Relaxed structures: R-3m PtCoO2(0001) on I41/amd BaCu2O2(100)

8 cells of PtCoO2(0001) on 1 of BaCu2O2(100), with [1-210] along [010]; the film is strained by +2.8% and +1.1% in the plane and −0.5% along its normal. The learned potential PET-MAD placed the film on the substrate, for up to three pairs of terminations. DFT then relaxed up to 6 Å on each side of the interface, with the rest of the substrate held and the rest of the film rigid, and the same atoms of each slab alone.

The interface (14 Ba, 16 Co, 28 Cu, 60 O and 16 Pt atoms), relaxed in r2SCAN+rVV10:
134
Lattice="5.6927 0 0 0 10.027 0 0 0 43.2" pbc="T T F"
Cu 0.001 0.517 6.639
Ba 2.846 2.363 7.008
O 5.691 2.365 7.02
Ba 0.003 5.028 7.022
Cu 1.424 8.655 7.037
Cu 4.264 8.655 7.041
O 2.842 4.833 7.182
O 5.691 7.541 7.181
O 2.844 9.768 7.218
Cu 2.846 6.012 8.54
Cu 5.692 1.603 8.759
O 5.69 0.151 9.94
O 2.845 2.545 9.862
Cu 1.413 3.698 9.858
Cu 4.274 3.699 9.858
O 5.691 4.87 9.872
O 2.847 7.3 9.864
Ba 0 7.489 9.907
Ba 2.847 9.96 9.919
Cu 0 1.253 11.362
Cu 2.846 6.267 11.362
O 0 2.403 12.785
Ba 2.846 2.507 12.785
Ba 0 5.013 12.785
O 2.846 5.117 12.785
O 0 7.624 12.785
Cu 1.423 8.774 12.785
Cu 4.269 8.774 12.785
O 2.846 9.923 12.785
Cu 0 1.253 14.208
Cu 2.846 6.267 14.208
Ba 2.846 0 15.631
O 0 0.104 15.631
O 2.846 2.61 15.631
Cu 1.423 3.76 15.631
Cu 4.269 3.76 15.631
O 0 4.91 15.631
O 2.846 7.417 15.631
Ba 0 7.52 15.631
Cu 0 1.253 17.055
Cu 2.846 6.267 17.055
O 0 2.403 18.478
Ba 2.846 2.507 18.478
Ba 0 5.013 18.478
O 2.846 5.117 18.478
O 0 7.624 18.478
Cu 1.423 8.774 18.478
Cu 4.269 8.774 18.478
O 2.846 9.923 18.478
Cu 0.001 1.105 19.753
Cu 2.85 6.064 20.072
O 2.853 2.452 21.249
O 0.006 4.768 21.214
O 0.002 9.969 21.16
Cu 1.416 3.605 21.262
Cu 4.288 3.606 21.26
Ba 0.005 7.366 21.289
Ba 2.851 9.842 21.333
O 2.853 7.161 21.569
Cu 0.009 1.347 22.316
Cu 2.858 6.289 23.202
O 0.017 2.625 23.574
O 0.018 7.801 23.834
Ba 2.862 2.577 24.055
Ba 0.013 5.208 24.183
Cu 1.365 8.774 24.547
Cu 4.365 8.774 24.547
O 2.864 5.086 24.615
Cu 0.018 1.246 24.83
O 2.865 9.829 24.768
Pt 2.866 5.006 26.711
Pt 1.387 2.224 26.792
Pt 4.344 2.225 26.792
Pt 1.431 7.437 26.782
Pt 4.301 7.437 26.782
Pt 0.019 9.87 26.774
Pt 2.865 9.912 26.818
Pt 0.021 4.573 26.865
O 2.866 4.887 28.776
O 1.439 7.375 28.846
O 4.294 7.375 28.846
O 2.866 9.902 28.837
O 1.464 2.379 28.893
O 4.269 2.379 28.893
O 0.02 4.896 28.912
O 0.02 9.852 28.885
Co 0.02 1.523 29.808
Co 2.867 1.534 29.814
Co 1.45 4.041 29.799
Co 4.283 4.041 29.799
Co 0.02 6.54 29.802
Co 2.867 6.54 29.773
Co 1.441 9.044 29.8
Co 4.292 9.045 29.8
O 2.867 3.201 30.749
O 1.453 5.708 30.745
O 4.28 5.708 30.745
O 0.02 8.207 30.749
O 2.867 8.194 30.74
O 1.443 0.676 30.75
O 4.29 0.676 30.751
O 0.02 3.198 30.751
Pt 1.445 0.685 32.749
Pt 4.291 0.685 32.749
Pt 0.022 3.192 32.749
Pt 2.868 3.192 32.749
Pt 1.445 5.698 32.749
Pt 4.291 5.698 32.749
Pt 0.022 8.205 32.749
Pt 2.868 8.205 32.749
O 1.449 0.68 34.72
O 4.295 0.68 34.72
O 0.025 3.187 34.72
O 2.872 3.187 34.72
O 1.449 5.694 34.72
O 4.295 5.694 34.72
O 0.025 8.2 34.72
O 2.872 8.2 34.72
Co 1.447 2.344 35.695
Co 4.293 2.344 35.695
Co 0.024 4.851 35.695
Co 2.87 4.851 35.695
Co 1.447 7.358 35.695
Co 4.293 7.358 35.695
Co 0.024 9.865 35.695
Co 2.87 9.865 35.695
O 0.023 1.505 36.544
O 2.869 1.505 36.544
O 1.446 4.012 36.544
O 4.293 4.012 36.544
O 0.023 6.519 36.544
O 2.869 6.519 36.544
O 1.446 9.025 36.544
O 4.293 9.025 36.544

The strained slab of R-3m PtCoO2(0001) alone (16 Co, 32 O and 16 Pt atoms), relaxed in r2SCAN+rVV10:
64
Lattice="5.6927 0 0 0 10.027 0 0 0 23.04" pbc="T T F"
Pt 1.441 2.348 6.677
Pt 4.287 2.35 6.677
Pt 0.018 4.855 6.677
Pt 2.864 4.855 6.677
Pt 1.441 7.361 6.677
Pt 4.287 7.364 6.677
Pt 0.018 9.869 6.677
Pt 2.864 9.869 6.677
O 1.441 2.356 8.698
O 4.287 2.356 8.698
O 0.017 4.863 8.698
O 2.864 4.862 8.698
O 1.441 7.369 8.698
O 4.287 7.369 8.698
O 0.018 9.876 8.698
O 2.864 9.876 8.698
Co 0.018 1.514 9.64
Co 2.864 1.514 9.64
Co 1.441 4.021 9.64
Co 4.287 4.021 9.64
Co 0.018 6.527 9.64
Co 2.864 6.527 9.64
Co 1.441 9.034 9.64
Co 4.287 9.034 9.64
O 1.44 0.671 10.59
O 4.287 0.671 10.59
O 0.018 3.178 10.59
O 2.864 3.178 10.59
O 1.441 5.685 10.59
O 4.287 5.685 10.59
O 0.017 8.192 10.59
O 2.864 8.191 10.59
Pt 1.443 0.671 12.594
Pt 4.289 0.671 12.594
Pt 0.019 3.178 12.594
Pt 2.866 3.178 12.594
Pt 1.443 5.685 12.594
Pt 4.289 5.685 12.594
Pt 0.019 8.191 12.594
Pt 2.866 8.191 12.594
O 1.446 0.667 14.564
O 4.293 0.667 14.564
O 0.023 3.173 14.564
O 2.869 3.173 14.564
O 1.446 5.68 14.564
O 4.293 5.68 14.564
O 0.023 8.187 14.564
O 2.869 8.187 14.564
Co 1.444 2.331 15.539
Co 4.291 2.331 15.539
Co 0.021 4.838 15.539
Co 2.868 4.838 15.539
Co 1.444 7.344 15.539
Co 4.291 7.344 15.539
Co 0.021 9.851 15.539
Co 2.868 9.851 15.539
O 0.021 1.492 16.388
O 2.867 1.492 16.388
O 1.444 3.998 16.388
O 4.29 3.998 16.388
O 0.021 6.505 16.388
O 2.867 6.505 16.388
O 1.444 9.012 16.388
O 4.29 9.012 16.388

The interface (14 Ba, 16 Co, 28 Cu, 60 O and 16 Pt atoms), relaxed in r2SCAN+rVV10:
134
Lattice="5.6927 0 0 0 10.027 0 0 0 43.2" pbc="T T F"
Cu 0.001 0.517 6.68
Ba 2.846 2.363 7.048
O 5.691 2.365 7.061
Ba 0.003 5.028 7.062
Cu 1.424 8.655 7.078
Cu 4.264 8.655 7.081
O 2.842 4.833 7.222
O 5.691 7.541 7.221
O 2.844 9.768 7.258
Cu 2.846 6.012 8.581
Cu 5.692 1.603 8.799
O 2.845 2.545 9.902
Cu 1.413 3.698 9.898
Cu 4.274 3.699 9.898
O 5.691 4.87 9.912
O 2.847 7.3 9.904
Ba 0 7.489 9.948
O 5.69 0.151 9.98
Ba 2.847 9.96 9.96
Cu 0 1.253 11.402
Cu 2.846 6.267 11.402
O 0 2.403 12.825
Ba 2.846 2.507 12.825
Ba 0 5.013 12.825
O 2.846 5.117 12.825
O 0 7.624 12.825
Cu 1.423 8.774 12.825
Cu 4.269 8.774 12.825
O 2.846 9.923 12.825
Cu 0 1.253 14.248
Cu 2.846 6.267 14.248
Ba 2.846 0 15.672
O 0 0.104 15.672
O 2.846 2.61 15.672
Cu 1.423 3.76 15.672
Cu 4.269 3.76 15.672
O 0 4.91 15.672
O 2.846 7.417 15.672
Ba 0 7.52 15.672
Cu 0 1.253 17.095
Cu 2.846 6.267 17.095
O 0 2.403 18.518
Ba 2.846 2.507 18.518
Ba 0 5.013 18.518
O 2.846 5.117 18.518
O 0 7.624 18.518
Cu 1.423 8.774 18.518
Cu 4.269 8.774 18.518
O 2.846 9.923 18.518
Cu 0.006 1.163 19.838
Cu 2.895 6.399 19.814
O 0.021 0.039 21.256
O 2.855 2.567 21.343
O 5.688 4.83 21.324
O 2.987 7.464 21.293
Cu 4.336 3.625 21.411
Ba 0.014 7.477 21.472
Ba 2.841 10.013 21.474
Cu 1.468 3.754 21.656
Cu 2.737 6.018 22.356
Cu 5.651 1.4 22.459
O 2.254 4.645 23.338
O 5.555 2.485 23.869
O 5.589 7.715 24.075
O 2.744 9.738 24.104
Ba 2.756 2.418 24.504
Ba 5.571 5.054 24.481
Cu 1.293 8.76 24.652
Cu 4.193 8.757 24.652
Cu 5.592 0.872 24.828
O 5.57 1.044 26.688
O 2.721 1.079 26.721
O 1.304 3.591 26.657
O 4.142 3.591 26.657
O 2.725 6.088 26.682
O 5.571 6.107 26.73
O 1.301 8.597 26.666
O 4.148 8.596 26.665
Co 1.309 0.229 27.632
Co 4.137 0.229 27.631
Co 2.722 2.749 27.646
Co 5.57 2.757 27.61
Co 1.312 5.257 27.63
Co 4.136 5.258 27.631
Co 2.724 7.739 27.598
Co 5.57 7.756 27.615
O 1.292 1.9 28.578
O 4.153 1.9 28.577
O 2.724 4.411 28.578
O 5.57 4.395 28.574
O 1.306 6.924 28.576
O 4.142 6.924 28.576
O 2.724 9.415 28.574
O 5.569 9.415 28.571
Pt 1.296 1.903 30.559
Pt 4.148 1.902 30.558
Pt 2.723 4.413 30.558
Pt 5.569 4.399 30.555
Pt 1.302 6.921 30.558
Pt 4.144 6.92 30.558
Pt 2.722 9.426 30.558
Pt 5.568 9.419 30.556
O 1.299 1.905 32.559
O 4.145 1.905 32.559
O 2.722 4.412 32.559
O 5.568 4.412 32.559
O 1.299 6.918 32.559
O 4.145 6.918 32.559
O 2.722 9.425 32.559
O 5.568 9.425 32.559
Co 2.722 1.063 33.501
Co 5.569 1.063 33.501
Co 1.299 3.57 33.501
Co 4.146 3.57 33.501
Co 2.722 6.076 33.501
Co 5.569 6.076 33.501
Co 1.299 8.583 33.501
Co 4.146 8.583 33.501
O 1.298 0.221 34.419
O 4.145 0.221 34.419
O 2.722 2.727 34.419
O 5.568 2.727 34.419
O 1.298 5.234 34.419
O 4.145 5.234 34.419
O 2.722 7.741 34.419
O 5.568 7.741 34.419
Pt 1.298 0.207 36.492
Pt 4.145 0.207 36.492
Pt 2.722 2.714 36.492
Pt 5.568 2.714 36.492
Pt 1.298 5.22 36.492
Pt 4.145 5.22 36.492
Pt 2.722 7.727 36.492
Pt 5.568 7.727 36.492

The strained slab of R-3m PtCoO2(0001) alone (16 Co, 32 O and 16 Pt atoms), relaxed in r2SCAN+rVV10:
64
Lattice="5.6927 0 0 0 10.027 0 0 0 23.04" pbc="T T F"
O 2.706 1.068 6.631
O 5.552 1.068 6.631
O 1.282 3.575 6.631
O 4.129 3.575 6.631
O 2.706 6.082 6.631
O 5.552 6.082 6.631
O 1.282 8.589 6.631
O 4.129 8.589 6.631
Co 1.282 0.229 7.496
Co 4.129 0.229 7.496
Co 2.706 2.736 7.496
Co 5.552 2.736 7.496
Co 1.282 5.243 7.496
Co 4.129 5.243 7.496
Co 2.706 7.75 7.496
Co 5.552 7.75 7.496
O 1.282 1.892 8.474
O 4.129 1.892 8.474
O 2.706 4.399 8.474
O 5.552 4.399 8.474
O 1.282 6.906 8.474
O 4.129 6.906 8.474
O 2.706 9.412 8.474
O 5.552 9.412 8.474
Pt 1.282 1.893 10.451
Pt 4.129 1.893 10.451
Pt 2.706 4.4 10.451
Pt 5.552 4.4 10.451
Pt 1.282 6.906 10.451
Pt 4.129 6.906 10.451
Pt 2.706 9.413 10.451
Pt 5.552 9.413 10.451
O 1.282 1.893 12.454
O 4.128 1.893 12.454
O 2.705 4.399 12.454
O 5.551 4.399 12.454
O 1.282 6.906 12.454
O 4.128 6.906 12.454
O 2.705 9.413 12.454
O 5.551 9.413 12.454
Co 2.705 1.051 13.395
Co 5.551 1.051 13.395
Co 1.282 3.557 13.395
Co 4.128 3.557 13.395
Co 2.705 6.064 13.395
Co 5.551 6.064 13.395
Co 1.282 8.571 13.395
Co 4.128 8.571 13.395
O 1.281 0.208 14.313
O 4.127 0.208 14.313
O 2.704 2.715 14.313
O 5.551 2.715 14.313
O 1.281 5.222 14.313
O 4.127 5.222 14.313
O 2.704 7.728 14.313
O 5.551 7.728 14.313
Pt 1.281 0.195 16.387
Pt 4.127 0.195 16.387
Pt 2.704 2.701 16.387
Pt 5.55 2.701 16.387
Pt 1.281 5.208 16.387
Pt 4.127 5.208 16.387
Pt 2.704 7.715 16.387
Pt 5.55 7.715 16.387
